Relaxed point defects in Cu2SiSe3 (Cmc21)

Each is one defect in a periodic cell, named by the atoms that it adds and removes. Nearby atoms may have rearranged, and its site needn't be the most stable one. Unless it was free, the lattice is the bulk crystal's, which may come from another functional.

Cu in place of one Se atom (Cu25Se35Si12, charge -3), relaxed in r2SCAN:
72
Lattice="-11.5554 0 0 -5.7777 10.075 0 0 0 -12.7983" pbc="T T T"
Cu -7.638 4.435 -12.763
Cu -3.855 4.452 -12.764
Cu -13.434 7.806 -12.654
Cu -9.624 7.818 -12.662
Se -9.717 1.053 -10.535
Se -5.779 1.094 -10.5
Se -1.903 1.072 -10.54
Se -11.572 4.294 -10.523
Se -5.777 7.749 -10.529
Se -7.704 4.509 -10.385
Se -3.885 4.501 -10.379
Se -13.427 7.823 -10.284
Se -9.705 7.821 -10.29
Si -5.8 5.52 -9.754
Cu -7.819 2.189 -9.654
Si -11.567 8.949 -9.654
Si -11.593 2.007 -9.577
Cu -3.809 2.207 -9.59
Cu -15.451 8.95 -9.578
Cu -7.705 8.955 -9.592
Cu -13.425 5.519 -9.482
Cu -9.773 5.529 -9.476
Cu -11.596 2.331 -7.384
Se -7.999 2.266 -7.302
Se -5.768 5.557 -7.338
Se -11.55 9.248 -7.328
Se -3.501 2.228 -7.246
Se -15.453 8.896 -7.184
Se -7.63 8.866 -7.196
Se -13.347 5.651 -7.102
Se -9.737 5.67 -7.094
Si -5.757 1.593 -6.641
Si -5.765 7.789 -6.555
Si -11.522 4.338 -6.463
Cu -7.751 4.494 -6.446
Cu -3.757 4.471 -6.431
Cu -13.356 7.931 -6.366
Cu -9.706 1.01 -6.289
Cu -1.766 0.979 -6.266
Cu -9.732 7.965 -6.342
Se -5.756 1.076 -4.243
Se -5.779 7.79 -4.148
Se -11.562 4.53 -4.006
Se -7.685 4.525 -4.011
Se -3.886 4.557 -4.011
Se -13.431 7.939 -3.954
Se -9.695 7.922 -3.951
Se -9.679 1.216 -3.923
Se -1.892 1.214 -3.911
Si -5.797 5.558 -3.368
Si -11.57 2.319 -3.315
Cu -7.594 2.244 -3.197
Cu -3.988 2.304 -3.185
Cu -15.472 8.986 -3.178
Si -11.563 9.045 -3.245
Cu -7.692 8.972 -3.193
Cu -13.507 5.678 -3.12
Cu -9.65 5.669 -3.113
Se -11.554 2.315 -0.938
Se -5.772 5.611 -0.946
Se -7.629 2.174 -0.804
Se -3.887 2.181 -0.793
Se -7.655 8.839 -0.807
Se -15.427 8.855 -0.795
Se -11.551 8.955 -0.78
Se -13.434 5.569 -0.741
Se -9.646 5.561 -0.734
Cu -1.858 1.049 -0.091
Cu -9.634 1.083 -0.085
Si -5.753 1.108 -0.099
Si -11.538 4.515 -0.059
Si -5.757 7.82 -0.138

Cu in place of one Si atom (Cu25Se36Si11, charge -3), loosely relaxed in r2SCAN:
72
Lattice="-11.5554 0 0 -5.7777 10.075 0 0 0 -12.7983" pbc="T T T"
Cu -3.852 4.465 -12.752
Cu -13.419 7.811 -12.757
Cu -9.622 1.114 -12.715
Cu -1.895 1.061 -12.667
Cu -7.646 4.457 -12.744
Cu -9.627 7.813 -12.748
Se -5.77 1.041 -10.567
Se -11.584 4.457 -10.579
Se -5.775 7.826 -10.518
Se -9.61 1.137 -10.387
Se -7.701 4.466 -10.354
Se -3.917 4.511 -10.362
Se -9.666 7.839 -10.365
Se -13.458 7.855 -10.37
Se -1.968 1.158 -10.347
Si -5.825 5.577 -9.788
Si -11.56 8.9 -9.788
Cu -11.555 2.234 -9.695
Cu -7.691 2.155 -9.573
Cu -3.906 2.223 -9.583
Cu -13.458 5.586 -9.58
Cu -9.729 5.572 -9.568
Cu -15.444 9.029 -9.584
Cu -7.722 9.027 -9.586
Se -5.779 5.655 -7.359
Se -11.54 9.016 -7.361
Se -11.544 2.288 -7.285
Se -7.661 2.186 -7.173
Se -3.859 2.189 -7.18
Se -13.408 5.547 -7.168
Se -9.679 5.543 -7.162
Se -15.422 8.927 -7.169
Se -7.647 8.931 -7.177
Si -5.752 1.161 -6.564
Si -5.756 7.867 -6.568
Si -11.541 4.392 -6.508
Cu -7.648 4.465 -6.384
Cu -3.857 4.474 -6.396
Cu -13.397 7.816 -6.377
Cu -9.636 7.827 -6.389
Cu -9.679 1.147 -6.307
Cu -1.823 1.121 -6.305
Se -5.778 1.066 -4.14
Se -11.561 4.437 -4.088
Se -5.784 7.786 -4.134
Se -7.679 4.53 -3.984
Se -3.911 4.532 -3.994
Se -13.456 7.89 -3.98
Se -9.68 7.889 -3.99
Se -9.688 1.173 -3.923
Se -1.895 1.175 -3.922
Si -5.799 5.582 -3.332
Si -11.57 8.939 -3.337
Si -11.575 2.244 -3.237
Cu -7.68 2.252 -3.17
Cu -3.93 2.271 -3.163
Cu -13.479 5.607 -3.173
Cu -9.695 5.628 -3.161
Cu -15.485 8.967 -3.158
Cu -7.69 8.956 -3.164
Se -11.579 2.302 -0.868
Se -5.773 5.639 -0.923
Se -11.542 8.995 -0.932
Se -7.649 2.194 -0.794
Se -3.866 2.191 -0.789
Se -13.441 5.566 -0.804
Se -9.651 5.556 -0.794
Se -15.429 8.916 -0.785
Se -7.646 8.904 -0.787
Si -5.753 1.15 -0.146
Si -5.754 7.87 -0.122
Si -11.547 4.554 -0.026

Cu in place of one Si atom (Cu25Se36Si11, charge -2, atomic moments summing to 0.8 μB), relaxed in r2SCAN:
72
Lattice="-11.5554 0 0 -5.7777 10.075 0 0 0 -12.7983" pbc="T T T"
Cu -7.636 4.457 -12.753
Cu -3.849 4.472 -12.755
Cu -13.421 7.812 -12.755
Cu -9.625 7.817 -12.763
Cu -9.64 1.117 -12.718
Cu -1.917 1.099 -12.712
Se -11.556 4.514 -10.58
Se -5.789 1.068 -10.54
Se -5.76 7.786 -10.52
Se -9.694 1.137 -10.392
Se -1.918 1.106 -10.387
Se -7.689 4.487 -10.362
Se -3.895 4.485 -10.363
Se -13.467 7.873 -10.368
Se -9.673 7.864 -10.377
Si -5.799 5.552 -9.765
Si -11.563 8.914 -9.762
Cu -11.609 2.316 -9.675
Cu -7.748 2.167 -9.595
Cu -3.873 2.173 -9.579
Cu -13.459 5.6 -9.579
Cu -9.699 5.604 -9.558
Cu -15.444 9.031 -9.585
Cu -7.693 8.982 -9.585
Se -11.55 2.294 -7.257
Se -5.777 5.64 -7.346
Se -11.551 9.001 -7.347
Se -7.665 2.178 -7.181
Se -3.861 2.189 -7.175
Se -13.406 5.544 -7.17
Se -9.668 5.543 -7.157
Se -15.426 8.921 -7.167
Se -7.65 8.926 -7.174
Si -5.756 1.148 -6.563
Si -5.759 7.861 -6.565
Si -11.534 4.411 -6.501
Cu -7.647 4.446 -6.372
Cu -3.851 4.475 -6.39
Cu -13.412 7.805 -6.364
Cu -9.637 7.824 -6.385
Cu -9.67 1.133 -6.304
Cu -1.835 1.113 -6.296
Se -5.781 1.069 -4.145
Se -11.559 4.44 -4.09
Se -5.784 7.786 -4.14
Se -7.68 4.525 -3.977
Se -3.904 4.53 -3.992
Se -13.459 7.891 -3.973
Se -9.678 7.891 -3.989
Se -9.682 1.17 -3.922
Se -1.898 1.171 -3.917
Si -11.572 2.24 -3.259
Si -5.796 5.578 -3.342
Si -11.571 8.938 -3.341
Cu -7.679 2.251 -3.163
Cu -3.931 2.271 -3.171
Cu -13.476 5.609 -3.17
Cu -9.693 5.631 -3.161
Cu -15.487 8.967 -3.158
Cu -7.688 8.953 -3.162
Se -11.572 2.31 -0.882
Se -5.765 5.635 -0.931
Se -11.545 8.997 -0.933
Se -7.655 2.188 -0.783
Se -3.881 2.204 -0.795
Se -13.434 5.566 -0.799
Se -9.638 5.556 -0.794
Se -15.429 8.91 -0.781
Se -7.642 8.911 -0.783
Si -5.757 1.146 -0.148
Si -5.755 7.858 -0.133
Si -11.536 4.558 -0.047

Si in place of one Se atom (Cu24Se35Si13, charge -2), relaxed in r2SCAN:
72
Lattice="-11.5554 0 0 -5.7777 10.075 0 0 0 -12.7983" pbc="T T T"
Cu -9.634 1.111 -12.788
Cu -1.834 1.1 -12.778
Cu -7.643 4.463 -12.752
Cu -3.854 4.469 -12.764
Cu -13.395 7.821 -12.737
Cu -9.64 7.823 -12.744
Se -5.77 1.096 -10.51
Se -11.568 4.406 -10.533
Se -5.769 7.795 -10.51
Se -9.704 1.172 -10.428
Se -1.872 1.172 -10.419
Se -7.696 4.513 -10.366
Se -3.9 4.521 -10.374
Se -13.455 7.894 -10.355
Se -9.671 7.885 -10.358
Si -5.805 5.563 -9.744
Si -11.565 8.945 -9.728
Si -11.57 2.204 -9.529
Cu -7.741 2.211 -9.549
Cu -3.856 2.242 -9.543
Cu -13.459 5.604 -9.541
Cu -9.725 5.608 -9.527
Cu -15.466 9.033 -9.536
Cu -7.685 9.007 -9.546
Se -5.799 5.619 -7.341
Se -11.54 9.043 -7.332
Si -11.526 2.174 -7.239
Se -7.719 2.178 -7.155
Se -3.807 2.186 -7.152
Se -13.418 5.6 -7.159
Se -9.7 5.605 -7.15
Se -7.661 8.909 -7.155
Se -15.426 8.894 -7.149
Si -5.755 1.215 -6.588
Si -11.555 4.342 -6.636
Si -5.765 7.848 -6.561
Cu -1.756 1.13 -6.359
Cu -7.712 4.466 -6.397
Cu -3.841 4.482 -6.409
Cu -13.392 7.832 -6.351
Cu -9.656 7.845 -6.362
Cu -9.735 1.14 -6.349
Se -5.782 1.079 -4.152
Se -11.568 4.416 -4.155
Se -5.785 7.781 -4.137
Se -1.91 1.151 -3.951
Se -7.687 4.524 -3.986
Se -3.902 4.526 -3.997
Se -13.454 7.887 -3.961
Se -9.682 7.885 -3.971
Se -9.668 1.147 -3.945
Si -11.572 2.235 -3.356
Si -5.798 5.568 -3.354
Si -11.57 8.954 -3.346
Cu -7.685 2.253 -3.168
Cu -3.926 2.266 -3.167
Cu -13.457 5.592 -3.172
Cu -9.722 5.606 -3.176
Cu -15.486 8.963 -3.153
Cu -7.691 8.956 -3.161
Se -11.539 2.304 -0.945
Se -5.772 5.637 -0.936
Se -11.54 9.016 -0.924
Se -7.64 2.2 -0.779
Se -3.867 2.193 -0.777
Se -13.426 5.565 -0.781
Se -9.659 5.556 -0.784
Se -15.425 8.893 -0.768
Se -7.647 8.9 -0.774
Si -5.752 1.152 -0.12
Si -11.54 4.501 -0.096
Si -5.758 7.848 -0.123

Si in place of one Se atom (Cu24Se35Si13, charge -1, atomic moments summing to 0.6 μB), loosely relaxed in r2SCAN:
72
Lattice="-11.5554 0 0 -5.7777 10.075 0 0 0 -12.7983" pbc="T T T"
Cu -9.633 1.112 -12.78
Cu -1.838 1.103 -12.765
Cu -7.637 4.46 -12.753
Cu -3.852 4.469 -12.762
Cu -13.404 7.818 -12.749
Cu -9.639 7.824 -12.749
Se -5.77 1.088 -10.521
Se -11.565 4.422 -10.538
Se -5.779 7.792 -10.525
Se -9.687 1.172 -10.41
Se -1.881 1.174 -10.399
Se -7.688 4.518 -10.368
Se -3.901 4.526 -10.372
Se -13.458 7.886 -10.364
Se -9.673 7.886 -10.363
Si -5.802 5.57 -9.741
Si -11.569 8.942 -9.742
Si -11.565 2.219 -9.596
Cu -7.717 2.224 -9.561
Cu -3.873 2.249 -9.555
Cu -15.467 9.013 -9.568
Cu -7.689 8.998 -9.557
Cu -13.463 5.606 -9.539
Cu -9.718 5.613 -9.542
Si -11.546 2.198 -7.265
Se -5.79 5.615 -7.328
Se -11.547 9.026 -7.333
Se -7.699 2.192 -7.164
Se -3.828 2.187 -7.162
Se -13.416 5.561 -7.157
Se -9.674 5.606 -7.162
Se -15.429 8.874 -7.181
Se -7.663 8.892 -7.167
Si -5.759 1.17 -6.557
Si -11.516 4.395 -6.588
Si -5.772 7.834 -6.551
Cu -9.728 1.084 -6.365
Cu -1.756 1.1 -6.359
Cu -7.702 4.472 -6.379
Cu -3.853 4.473 -6.386
Cu -13.399 7.813 -6.356
Cu -9.662 7.846 -6.342
Se -5.78 1.083 -4.139
Se -11.563 4.439 -4.129
Se -5.789 7.787 -4.138
Se -9.681 1.16 -3.956
Se -7.688 4.529 -3.977
Se -3.904 4.528 -3.985
Se -13.461 7.894 -3.968
Se -9.68 7.888 -3.96
Se -1.904 1.159 -3.949
Si -11.577 2.248 -3.34
Si -5.799 5.573 -3.344
Si -11.573 8.948 -3.339
Cu -7.692 2.254 -3.17
Cu -3.919 2.27 -3.159
Cu -13.47 5.606 -3.17
Cu -9.711 5.615 -3.156
Cu -15.489 8.971 -3.154
Cu -7.689 8.961 -3.149
Se -11.541 2.301 -0.939
Se -5.769 5.636 -0.931
Se -11.544 9.01 -0.926
Se -7.645 2.201 -0.782
Se -3.865 2.194 -0.773
Se -13.428 5.563 -0.784
Se -9.652 5.556 -0.773
Se -15.426 8.902 -0.77
Se -7.651 8.911 -0.766
Si -5.753 1.15 -0.132
Si -11.539 4.506 -0.108
Si -5.759 7.852 -0.133

Si in place of one Cu atom (Cu23Se36Si13, charge +3), loosely relaxed in r2SCAN:
72
Lattice="-11.5554 0 0 -5.7777 10.075 0 0 0 -12.7983" pbc="T T T"
Cu -1.893 1.115 -12.753
Cu -7.621 4.493 -12.766
Si -9.646 1.099 -12.75
Cu -3.858 4.472 -12.714
Cu -13.375 7.789 -12.742
Cu -9.641 7.827 -12.737
Se -5.766 1.056 -10.506
Se -11.525 4.494 -10.471
Se -5.803 7.797 -10.496
Se -1.938 1.15 -10.377
Se -9.654 1.165 -10.403
Se -7.668 4.536 -10.381
Se -13.462 7.859 -10.371
Se -9.664 7.888 -10.358
Se -3.886 4.525 -10.347
Si -11.682 2.285 -9.742
Si -5.779 5.559 -9.698
Si -11.575 8.904 -9.708
Cu -7.633 2.277 -9.565
Cu -15.461 8.951 -9.572
Cu -3.933 2.279 -9.524
Cu -13.477 5.602 -9.513
Cu -9.641 5.648 -9.506
Cu -7.695 8.963 -9.506
Se -11.547 2.278 -7.376
Se -5.762 5.634 -7.308
Se -11.553 8.985 -7.319
Se -7.65 2.214 -7.194
Se -3.868 2.193 -7.154
Se -15.419 8.898 -7.198
Se -13.427 5.555 -7.146
Se -9.606 5.551 -7.141
Se -7.654 8.92 -7.14
Si -5.762 1.134 -6.559
Si -11.514 4.519 -6.565
Cu -9.627 1.097 -6.459
Si -5.758 7.856 -6.543
Cu -1.854 1.105 -6.356
Cu -9.639 7.824 -6.368
Cu -7.612 4.446 -6.313
Cu -3.855 4.462 -6.349
Cu -13.419 7.816 -6.347
Se -5.797 1.059 -4.144
Se -9.652 1.158 -4.06
Se -11.554 4.408 -4.148
Se -5.768 7.795 -4.125
Se -1.924 1.155 -3.964
Se -3.884 4.512 -3.964
Se -13.483 7.863 -3.955
Se -9.679 7.871 -3.982
Se -7.682 4.521 -3.93
Si -11.56 2.18 -3.483
Si -5.777 5.576 -3.364
Si -11.58 8.919 -3.377
Cu -7.717 2.235 -3.188
Cu -3.949 2.254 -3.179
Cu -13.453 5.584 -3.169
Cu -9.718 5.614 -3.176
Cu -15.453 9.031 -3.178
Cu -7.694 8.956 -3.189
Se -11.535 2.265 -0.903
Se -5.719 5.684 -0.924
Se -11.55 8.969 -0.942
Se -7.704 2.17 -0.775
Se -3.937 2.221 -0.789
Se -13.419 5.51 -0.778
Se -9.624 5.568 -0.789
Se -7.691 8.941 -0.797
Se -15.432 8.958 -0.766
Si -5.706 1.036 -0.069
Si -11.493 4.574 -0.059
Si -5.883 7.849 -0.059

Si in place of one Cu atom (Cu23Se36Si13, charge +2, atomic moments summing to 0.7 μB), relaxed in r2SCAN:
72
Lattice="-11.5554 0 0 -5.7777 10.075 0 0 0 -12.7983" pbc="T T T"
Cu -1.893 1.109 -12.753
Cu -7.667 4.449 -12.758
Cu -9.606 7.82 -12.754
Si -9.678 1.048 -12.707
Cu -3.857 4.48 -12.743
Cu -13.296 7.83 -12.702
Se -5.74 1.064 -10.503
Se -11.534 4.448 -10.539
Se -5.793 7.787 -10.495
Se -1.887 1.141 -10.381
Se -7.669 4.529 -10.371
Se -3.878 4.525 -10.368
Se -9.659 7.881 -10.372
Se -9.602 1.122 -10.273
Se -13.43 7.861 -10.345
Si -11.61 2.253 -9.74
Si -5.774 5.554 -9.711
Si -11.549 8.918 -9.705
Cu -9.681 5.629 -9.553
Cu -7.602 2.284 -9.528
Cu -3.889 2.273 -9.549
Cu -13.449 5.585 -9.542
Cu -15.453 8.898 -9.524
Cu -7.698 8.959 -9.518
Se -11.533 2.287 -7.361
Se -5.76 5.633 -7.315
Se -11.542 8.995 -7.314
Se -7.65 2.21 -7.158
Se -3.861 2.192 -7.172
Se -13.434 5.564 -7.171
Se -9.619 5.551 -7.177
Se -15.417 8.905 -7.152
Se -7.648 8.914 -7.152
Si -11.526 4.527 -6.575
Si -5.751 1.141 -6.545
Si -5.758 7.853 -6.535
Cu -9.631 1.109 -6.385
Cu -1.84 1.106 -6.38
Cu -3.852 4.459 -6.359
Cu -9.632 7.82 -6.375
Cu -7.618 4.461 -6.32
Cu -13.404 7.815 -6.344
Se -11.579 4.455 -4.175
Se -5.813 1.073 -4.132
Se -5.78 7.786 -4.121
Se -1.952 1.149 -4.002
Se -9.726 1.181 -3.991
Se -3.905 4.514 -3.972
Se -13.476 7.89 -3.96
Se -9.681 7.876 -3.989
Se -7.695 4.508 -3.935
Si -11.642 2.248 -3.441
Si -5.798 5.569 -3.351
Si -11.573 8.933 -3.369
Cu -7.752 2.222 -3.161
Cu -3.95 2.251 -3.181
Cu -13.482 5.609 -3.181
Cu -9.72 5.618 -3.179
Cu -15.467 9.023 -3.162
Cu -7.698 8.957 -3.184
Se -11.725 2.398 -1.032
Se -5.77 5.643 -0.917
Se -11.497 8.991 -0.945
Se -3.903 2.223 -0.79
Se -13.462 5.614 -0.787
Se -9.653 5.559 -0.795
Se -15.367 8.838 -0.757
Se -7.641 8.935 -0.791
Se -7.665 2.129 -0.746
Si -5.687 1.066 -0.078
Si -11.568 4.581 -0.15
Si -5.823 7.826 -0.074
